Relaxed structures: P4/nmm PrSF(001) on P63mc CdBr2(0001) [4H polytype]

5 cells of PrSF(001) on 6 of CdBr2(0001), with [100] along [11-20]; the film is strained by +4.4% and +0.4% in the plane and −2.6% along its normal. The learned potential PET-MAD placed the film on the substrate, for up to three pairs of terminations. DFT then relaxed up to 6 Å on each side of the interface, with the rest of the substrate held and the rest of the film rigid, and the same atoms of each slab alone.

The interface (48 Br, 24 Cd, 30 F, 30 Pr and 30 S atoms), relaxed in r2SCAN+rVV10:
162
Lattice="3.99 0 0 0 20.7324 0 0 0 57.6" pbc="T T F"
Br 0 2.3 6.938
Br 1.995 5.755 6.938
Br 0 9.21 6.938
Br 1.995 12.666 6.938
Br 0 16.121 6.938
Br 1.995 19.576 6.938
Cd 1.996 1.148 8.499
Cd 0.001 4.603 8.499
Cd 1.996 8.059 8.499
Cd 0.001 11.514 8.499
Cd 1.996 14.97 8.499
Cd 0.001 18.425 8.499
Br 1.995 3.451 10.06
Br 0 6.907 10.06
Br 1.995 10.362 10.06
Br 0 13.818 10.06
Br 1.995 17.273 10.06
Br 0 20.728 10.06
Br 1.995 1.152 13.202
Br 0 4.607 13.202
Br 1.995 8.063 13.202
Br 0 11.518 13.202
Br 1.995 14.973 13.202
Br 0 18.429 13.202
Cd 0 2.304 14.773
Cd 1.995 5.759 14.773
Cd 0 9.214 14.773
Cd 1.995 12.67 14.773
Cd 0 16.125 14.773
Cd 1.995 19.581 14.773
Br 0 0 16.343
Br 1.995 3.455 16.343
Br 0 6.911 16.343
Br 1.995 10.366 16.343
Br 0 13.822 16.343
Br 1.995 17.277 16.343
Br 0 2.304 19.508
Br 1.995 5.759 19.508
Br 0 9.214 19.508
Br 1.995 12.67 19.508
Br 0 16.125 19.508
Br 1.995 19.581 19.508
Cd 1.995 1.152 21.079
Cd 0 4.607 21.079
Cd 1.995 8.063 21.079
Cd 0 11.518 21.079
Cd 1.995 14.973 21.079
Cd 0 18.429 21.079
Br 0 0 22.649
Br 1.995 3.455 22.649
Br 0 6.911 22.649
Br 1.995 10.366 22.649
Br 0 13.822 22.649
Br 1.995 17.277 22.649
Br 1.988 1.104 25.625
Br 3.963 4.639 25.603
Br 1.984 8.132 25.773
Br 3.957 18.355 25.841
Br 3.956 11.589 26.05
Br 2.009 14.941 26.092
Cd 3.963 2.319 27.131
Cd 1.986 5.743 27.195
Cd 1.982 19.625 27.31
Cd 3.948 9.169 27.413
Cd 3.967 16.163 27.591
Cd 2.007 12.643 27.699
Br 1.941 3.433 28.694
Br 0.016 0.107 28.807
Br 0.021 6.789 28.827
Br 1.921 17.443 29.045
Br 1.9 10.224 29.061
Br 0.082 13.862 29.243
S 2.769 7.669 32.14
S 2.765 20.087 32.143
S 2.818 3.514 32.158
S 2.796 11.809 32.153
S 2.8 15.945 32.159
Pr 0.795 1.434 33.026
Pr 0.795 5.591 33.025
Pr 0.794 9.735 33.018
Pr 0.793 13.877 33.002
Pr 0.794 18.021 33.022
F 2.79 1.433 34.541
F 2.79 5.593 34.542
F 2.789 9.732 34.543
F 2.789 13.876 34.543
F 2.789 18.025 34.545
F 0.805 3.512 34.585
F 0.787 7.659 34.579
F 0.796 11.804 34.58
F 0.798 15.952 34.582
F 0.786 20.098 34.581
Pr 2.794 3.513 36.1
Pr 2.786 7.663 36.101
Pr 2.79 11.809 36.095
Pr 2.791 15.947 36.095
Pr 2.786 20.094 36.102
S 0.794 1.439 36.9
S 0.794 5.585 36.9
S 0.794 9.732 36.9
S 0.794 13.878 36.9
S 0.794 18.025 36.9
S 2.79 3.512 38.973
S 2.79 7.659 38.973
S 2.79 11.805 38.973
S 2.79 15.951 38.973
S 2.79 20.098 38.973
Pr 0.795 1.439 39.77
Pr 0.795 5.586 39.77
Pr 0.795 9.732 39.77
Pr 0.795 13.879 39.77
Pr 0.795 18.025 39.77
F 2.789 1.439 41.304
F 0.794 3.512 41.321
F 2.789 5.585 41.304
F 0.794 7.658 41.321
F 2.789 9.732 41.304
F 0.794 11.805 41.321
F 2.789 13.878 41.304
F 0.794 15.951 41.321
F 2.789 18.025 41.304
F 0.794 20.098 41.321
Pr 2.79 3.512 42.853
Pr 2.79 7.659 42.853
Pr 2.79 11.805 42.853
Pr 2.79 15.952 42.853
Pr 2.79 20.098 42.853
S 0.794 1.439 43.651
S 0.794 5.585 43.651
S 0.794 9.732 43.651
S 0.794 13.878 43.651
S 0.794 18.025 43.651
S 2.79 3.512 45.724
S 2.79 7.659 45.724
S 2.79 11.805 45.724
S 2.79 15.951 45.724
S 2.79 20.098 45.724
Pr 0.795 1.437 46.542
Pr 0.795 5.583 46.542
Pr 0.795 9.73 46.542
Pr 0.795 13.876 46.542
Pr 0.795 18.023 46.542
F 2.795 1.433 48.117
F 2.795 5.58 48.117
F 2.795 9.726 48.117
F 2.795 13.873 48.117
F 2.795 18.019 48.117
F 0.797 3.507 48.151
F 0.797 7.654 48.151
F 0.797 11.8 48.151
F 0.797 15.947 48.151
F 0.797 20.093 48.151
Pr 2.795 3.504 49.739
Pr 2.795 7.65 49.739
Pr 2.795 11.797 49.739
Pr 2.795 15.943 49.739
Pr 2.795 20.09 49.739
S 0.798 1.436 50.619
S 0.798 5.583 50.619
S 0.798 9.729 50.619
S 0.798 13.876 50.619
S 0.798 18.022 50.619

The strained slab of P4/nmm PrSF(001) alone (30 F, 30 Pr and 30 S atoms), relaxed in r2SCAN+rVV10:
90
Lattice="3.99 0 0 0 20.7324 0 0 0 32" pbc="T T F"
S 2.784 3.517 6.808
S 2.784 7.664 6.807
S 2.784 11.81 6.807
S 2.784 15.957 6.807
S 2.784 20.103 6.807
Pr 0.789 1.444 7.692
Pr 0.789 5.59 7.692
Pr 0.789 9.737 7.692
Pr 0.789 13.883 7.692
Pr 0.789 18.03 7.692
F 2.784 1.444 9.224
F 2.784 5.59 9.224
F 2.784 9.737 9.224
F 2.784 13.883 9.224
F 2.784 18.03 9.224
F 0.788 3.517 9.263
F 0.788 7.664 9.263
F 0.788 11.81 9.263
F 0.788 15.957 9.263
F 0.788 20.103 9.263
Pr 2.784 3.517 10.78
Pr 2.784 7.664 10.78
Pr 2.784 11.81 10.78
Pr 2.784 15.957 10.78
Pr 2.784 20.103 10.78
S 0.788 1.444 11.586
S 0.788 5.591 11.586
S 0.788 9.737 11.586
S 0.788 13.884 11.586
S 0.788 18.03 11.586
S 2.784 3.518 13.659
S 2.784 7.664 13.659
S 2.784 11.81 13.659
S 2.784 15.957 13.659
S 2.784 20.104 13.659
Pr 0.788 1.444 14.456
Pr 0.788 5.591 14.456
Pr 0.788 9.738 14.456
Pr 0.788 13.884 14.456
Pr 0.788 18.03 14.456
F 2.783 1.444 15.989
F 0.788 3.517 16.006
F 2.783 5.591 15.989
F 0.788 7.664 16.006
F 2.783 9.737 15.989
F 0.788 11.81 16.006
F 2.783 13.884 15.989
F 0.788 15.957 16.006
F 2.783 18.03 15.989
F 0.788 20.103 16.006
Pr 2.784 3.518 17.539
Pr 2.784 7.664 17.539
Pr 2.784 11.811 17.539
Pr 2.784 15.957 17.539
Pr 2.784 20.104 17.539
S 0.788 1.444 18.337
S 0.788 5.591 18.337
S 0.788 9.737 18.337
S 0.788 13.884 18.337
S 0.788 18.03 18.337
S 2.784 3.518 20.41
S 2.784 7.664 20.41
S 2.784 11.81 20.41
S 2.784 15.957 20.41
S 2.784 20.104 20.41
Pr 0.789 1.442 21.227
Pr 0.789 5.589 21.227
Pr 0.789 9.735 21.227
Pr 0.789 13.882 21.227
Pr 0.789 18.028 21.227
F 2.789 1.439 22.802
F 0.791 3.513 22.837
F 2.789 5.585 22.802
F 0.791 7.66 22.837
F 2.789 9.732 22.802
F 0.791 11.806 22.837
F 2.789 13.878 22.802
F 0.791 15.953 22.837
F 2.789 18.024 22.802
F 0.791 20.099 22.837
Pr 2.789 3.509 24.424
Pr 2.789 7.656 24.424
Pr 2.789 11.802 24.424
Pr 2.789 15.949 24.424
Pr 2.789 20.095 24.424
S 0.792 1.442 25.305
S 0.791 5.588 25.305
S 0.791 9.735 25.305
S 0.791 13.881 25.305
S 0.791 18.028 25.305
